Relaxed structures from a DFT study of gaseous Nb(SiH3)F4; name: tetrafluoro(silyl)niobium

They can include metastable forms and fragments. An ion may have rearranged or come apart. Learned potentials proposed many of the starting structures.

The neutral form of Nb(SiH3)F4 (4 F, 3 H, 1 Nb and 1 Si atoms, singlet), relaxed in ωB97X-D3(BJ):
9
pbc="F F F"
Nb 0.154 0.068 1.194
Si -0.217 -0.1 -1.381
H -1.234 -1.108 -1.754
H -0.613 1.247 -1.86
H 1.107 -0.467 -1.943
F -1.035 -1.375 1.251
F 1.571 -0.924 1.828
F 1.253 1.455 0.577
F -0.987 1.204 2.088

The cation of Nb(SiH3)F4 (4 F, 3 H, 1 Nb and 1 Si atoms, charge +1, doublet), relaxed in ωB97X-D3(BJ):
9
pbc="F F F"
Nb -0.518 0.769 1.641
Si 0.583 -0.836 -1.622
H 0.144 -2.235 -1.621
H -0.218 0.091 -2.428
H 2.032 -0.613 -1.642
F -2.103 -0.126 1.59
F 0.175 -0.339 0.005
F -0.112 2.289 0.714
F 0.016 0.999 3.362

The anion of Nb(SiH3)F4 (4 F, 3 H, 1 Nb and 1 Si atoms, charge -1, doublet), relaxed in ωB97X-D3(BJ):
9
pbc="F F F"
Nb -1.134 -0.133 0.377
Si 1.309 0.176 -0.467
H 2.273 -0.491 0.472
H 1.815 1.584 -0.569
H 1.628 -0.424 -1.804
F -1.119 1.592 1.354
F -2.335 0.616 -0.876
F -1.121 -1.032 2.04
F -1.317 -1.888 -0.528

The neutral form of Nb(SiH3)F3 (3 F, 3 H, 1 Nb and 1 Si atoms, doublet), relaxed in ωB97X-D3(BJ):
8
pbc="F F F"
Nb -0.347 -0.309 1.271
Si 0.381 0.176 -1.159
H 1.344 -0.825 -1.692
H -0.816 0.191 -2.041
H 1.025 1.516 -1.205
F -1.543 1.085 1.681
F 1.254 0.047 2.14
F -1.297 -1.881 1.005

The cation of Nb(SiH3)F3 (3 F, 3 H, 1 Nb and 1 Si atoms, charge +1, singlet), relaxed in ωB97X-D3(BJ):
8
pbc="F F F"
Nb 0.164 -1.007 -0.794
Si -0.169 1.029 0.811
H -0.382 0.377 2.12
H 1.105 1.763 0.67
H -1.354 1.702 0.24
F 0.427 -0.185 -2.372
F -1.398 -1.88 -0.604
F 1.608 -1.799 -0.072

The anion of Nb(SiH3)F3 (3 F, 3 H, 1 Nb and 1 Si atoms, charge -1, triplet), relaxed in ωB97X-D3(BJ):
8
pbc="F F F"
Nb -0.021 -0.693 -1.18
Si 0.015 0.608 1.037
H -0.447 2.047 0.992
H 1.359 0.752 1.716
H -0.829 0.064 2.167
F 1.173 0.355 -2.327
F 0.651 -2.465 -0.679
F -1.902 -0.668 -1.727
